Relaxed structures: I4/mmm MoSi2(110) on F-43m BeTe(110)

5 cells of MoSi2(110) on 4 of BeTe(110), with [3-31] along [1-10]; the film is strained by +2.0% and +0.0% in the plane and −0.1% along its normal. The learned potential PET-MAD placed the film on the substrate, for up to three pairs of terminations. DFT then relaxed up to 6 Å on each side of the interface, with the rest of the substrate held and the rest of the film rigid, and the same atoms of each slab alone.

The interface (40 Be, 30 Mo, 60 Si and 40 Te atoms), relaxed in r2SCAN+rVV10:
170
Lattice="-7.983 0 0 -3.9915 -11.2897 0 0 0 44.8" pbc="T T F"
Te -7.978 -9.989 6.605
Te -3.986 -9.989 6.605
Te -7.978 -4.344 6.605
Te -3.986 -4.344 6.605
Be -9.974 -8.877 7.246
Be -5.982 -8.877 7.246
Be -5.982 -3.232 7.246
Be -1.99 -3.232 7.246
Be -7.981 -11.277 8.686
Be -3.989 -11.277 8.686
Be -7.981 -5.632 8.686
Be -3.989 -5.632 8.686
Te -9.976 -7.053 8.769
Te -5.985 -7.053 8.769
Te -5.985 -1.408 8.769
Te -1.993 -1.408 8.769
Te -7.981 -9.89 10.733
Te -3.99 -9.89 10.733
Te -7.981 -4.246 10.733
Te -3.989 -4.246 10.733
Be -9.977 -8.478 10.76
Be -5.985 -8.478 10.76
Be -5.985 -2.833 10.76
Be -1.994 -2.833 10.76
Te -9.979 -7.056 12.73
Te -5.987 -7.056 12.73
Be -7.983 -5.645 12.73
Be -3.991 -5.645 12.73
Te -5.987 -1.411 12.73
Te -1.996 -1.411 12.73
Be -3.991 0 12.73
Be 0 0 12.73
Te -7.983 -9.879 14.726
Te -3.991 -9.879 14.726
Be -9.979 -8.467 14.726
Be -5.987 -8.467 14.726
Te -7.983 -4.234 14.726
Te -3.991 -4.234 14.726
Be -5.987 -2.822 14.726
Be -1.996 -2.822 14.726
Te -9.979 -7.056 16.721
Te -5.987 -7.056 16.721
Be -7.983 -5.645 16.721
Be -3.991 -5.645 16.721
Te -5.987 -1.411 16.721
Te -1.996 -1.411 16.721
Be -3.991 0 16.721
Be 0 0 16.721
Te -7.983 -9.879 18.717
Te -3.991 -9.879 18.717
Be -9.979 -8.467 18.717
Be -5.987 -8.467 18.717
Te -7.983 -4.234 18.717
Te -3.991 -4.234 18.717
Be -5.987 -2.822 18.717
Be -1.996 -2.822 18.717
Te -9.97 -7.018 20.693
Te -5.948 -7.023 20.654
Be -7.95 -5.632 20.722
Te -5.965 -1.407 20.692
Te -1.986 -1.441 20.698
Be -7.963 -0.018 20.72
Be -3.972 -0.027 20.673
Be -3.982 -5.598 20.764
Be -5.906 -8.568 22.475
Te -7.942 -9.828 22.582
Be -9.958 -8.469 22.646
Be -1.996 -2.929 22.639
Te -3.925 -9.907 22.727
Te -7.907 -4.203 22.722
Be -5.957 -2.813 22.652
Te -4.04 -4.274 22.867
Te -6.127 -7.386 24.527
Te -9.912 -6.861 24.458
Te -1.935 -1.432 24.498
Be -7.666 -11.087 24.607
Te -5.752 -1.135 24.591
Be -11.953 -11.245 24.841
Be -7.784 -5.543 24.771
Be -4.152 -5.866 24.993
Si -4.007 -4.498 26.934
Si -5.241 -2.323 26.948
Si -5.229 -11.258 27.035
Si -7.879 -11.239 26.978
Si -3.972 -9.05 27.011
Si -9.277 -9.023 27.023
Mo -6.628 -8.977 26.977
Si -9.258 -4.466 27.031
Mo -10.662 -11.278 27.066
Si -5.235 -6.755 27.092
Mo -2.648 -6.777 27.125
Si -8.011 -6.743 27.108
Mo -6.672 -4.547 27.092
Si -7.951 -2.305 27.083
Mo -2.573 -2.231 27.121
Si -9.964 -10.169 29.244
Si -7.283 -10.132 29.233
Si -7.278 -1.099 29.246
Mo -4.624 -1.122 29.244
Mo -4.646 -10.131 29.291
Mo -8.614 -7.906 29.303
Si -5.982 -7.913 29.256
Si -3.294 -7.889 29.268
Si -9.961 -5.642 29.262
Si -7.274 -5.612 29.272
Mo -4.619 -5.619 29.286
Mo -8.618 -3.383 29.321
Si -5.982 -3.387 29.262
Si -3.287 -3.372 29.251
Si -1.966 -1.132 29.263
Mo -10.614 -11.276 31.526
Si -5.288 -11.265 31.52
Si -9.279 -9.011 31.525
Mo -6.624 -9.021 31.528
Si -3.972 -9.03 31.526
Si -7.964 -6.774 31.527
Si -5.284 -6.752 31.516
Mo -2.637 -6.763 31.537
Si -9.279 -4.495 31.53
Mo -6.619 -4.505 31.534
Si -3.968 -4.512 31.521
Si -7.96 -2.253 31.522
Si -5.279 -2.229 31.508
Mo -2.634 -2.241 31.532
Si -3.972 -0.003 31.507
Si -9.956 -10.164 33.776
Si -7.284 -10.13 33.777
Mo -4.628 -10.15 33.776
Mo -8.62 -7.892 33.776
Si -5.964 -7.906 33.776
Si -3.292 -7.872 33.777
Si -9.956 -5.648 33.776
Si -7.284 -5.614 33.777
Mo -4.628 -5.634 33.776
Mo -8.62 -3.376 33.776
Si -5.964 -3.39 33.776
Si -3.292 -3.356 33.777
Si -7.284 -1.099 33.777
Mo -4.628 -1.118 33.776
Si -1.973 -1.132 33.776
Mo -10.613 -11.278 35.994
Si -7.961 -11.287 36.033
Si -5.283 -11.265 36.035
Si -9.274 -9.007 36.035
Mo -6.622 -9.021 35.994
Si -3.969 -9.03 36.033
Si -7.961 -6.772 36.033
Mo -2.631 -6.763 35.994
Si -5.283 -6.749 36.035
Si -9.274 -4.492 36.035
Mo -6.622 -4.505 35.994
Si -3.969 -4.514 36.033
Si -7.961 -2.256 36.033
Si -5.283 -2.234 36.035
Mo -2.631 -2.247 35.994
Mo -4.621 -10.149 38.169
Mo -8.612 -7.891 38.169
Mo -4.621 -5.633 38.169
Mo -8.612 -3.375 38.169
Mo -4.621 -1.117 38.169
Si -9.965 -10.166 38.254
Si -7.262 -10.132 38.255
Si -5.973 -7.908 38.254
Si -3.271 -7.874 38.255
Si -9.965 -5.65 38.254
Si -7.262 -5.616 38.255
Si -5.973 -3.393 38.254
Si -3.271 -3.358 38.255
Si -7.262 -1.1 38.255
Si -1.982 -1.135 38.254

The strained slab of I4/mmm MoSi2(110) alone (30 Mo and 60 Si atoms), relaxed in r2SCAN+rVV10:
90
Lattice="-7.983 0 0 -3.9915 -11.2897 0 0 0 25.6" pbc="T T F"
Mo -10.579 -11.283 7.246
Si -5.199 -11.245 7.164
Si -3.985 -9.062 7.164
Si -9.191 -8.987 7.164
Mo -6.588 -9.025 7.246
Si -7.977 -6.803 7.164
Mo -2.596 -6.767 7.246
Si -5.199 -6.73 7.164
Si -9.191 -4.472 7.164
Mo -6.588 -4.509 7.246
Si -3.985 -4.546 7.164
Si -7.977 -2.288 7.164
Mo -2.596 -2.251 7.246
Si -5.199 -2.214 7.164
Si -3.985 -0.03 7.164
Si -9.929 -10.17 9.393
Mo -4.592 -10.154 9.437
Si -7.238 -10.137 9.393
Mo -8.584 -7.896 9.437
Si -5.938 -7.912 9.393
Si -3.247 -7.879 9.393
Si -9.929 -5.654 9.393
Si -7.238 -5.621 9.393
Mo -4.592 -5.638 9.437
Mo -8.584 -3.38 9.437
Si -5.938 -3.397 9.393
Si -3.247 -3.363 9.393
Si -7.238 -1.105 9.393
Mo -4.592 -1.122 9.437
Si -1.946 -1.139 9.393
Mo -10.579 -11.282 11.671
Si -5.251 -11.274 11.668
Si -9.242 -9.016 11.668
Mo -6.588 -9.024 11.671
Si -3.933 -9.032 11.668
Si -7.925 -6.774 11.668
Si -5.251 -6.758 11.668
Mo -2.596 -6.766 11.671
Si -9.242 -4.5 11.668
Mo -6.588 -4.508 11.671
Si -3.933 -4.516 11.668
Si -7.925 -2.259 11.668
Mo -2.596 -2.25 11.671
Si -5.251 -2.242 11.668
Si -3.933 -0.001 11.668
Si -9.92 -10.168 13.918
Mo -4.593 -10.154 13.918
Si -7.248 -10.135 13.92
Mo -8.584 -7.896 13.918
Si -5.928 -7.91 13.918
Si -3.256 -7.877 13.92
Si -9.92 -5.652 13.918
Si -7.248 -5.619 13.92
Mo -4.593 -5.638 13.918
Mo -8.584 -3.38 13.918
Si -5.928 -3.395 13.918
Si -3.256 -3.361 13.92
Si -7.248 -1.103 13.92
Mo -4.593 -1.122 13.918
Si -1.937 -1.137 13.918
Mo -10.578 -11.283 16.136
Mo -6.586 -9.025 16.136
Mo -2.595 -6.767 16.136
Mo -6.586 -4.509 16.136
Mo -2.595 -2.251 16.136
Si -5.247 -11.27 16.177
Si -9.238 -9.012 16.177
Si -3.933 -9.034 16.176
Si -7.925 -6.776 16.176
Si -5.247 -6.754 16.177
Si -9.238 -4.496 16.177
Si -3.933 -4.518 16.176
Si -7.925 -2.26 16.176
Si -5.247 -2.238 16.177
Si -3.933 -0.002 16.176
Mo -4.585 -10.153 18.311
Mo -8.577 -7.895 18.311
Mo -4.585 -5.637 18.311
Mo -8.577 -3.379 18.311
Mo -4.585 -1.121 18.311
Si -9.929 -10.171 18.397
Si -7.226 -10.136 18.398
Si -5.938 -7.913 18.397
Si -3.235 -7.878 18.398
Si -9.929 -5.655 18.397
Si -7.226 -5.62 18.398
Si -5.938 -3.397 18.397
Si -3.235 -3.362 18.398
Si -7.226 -1.104 18.398
Si -1.946 -1.139 18.397
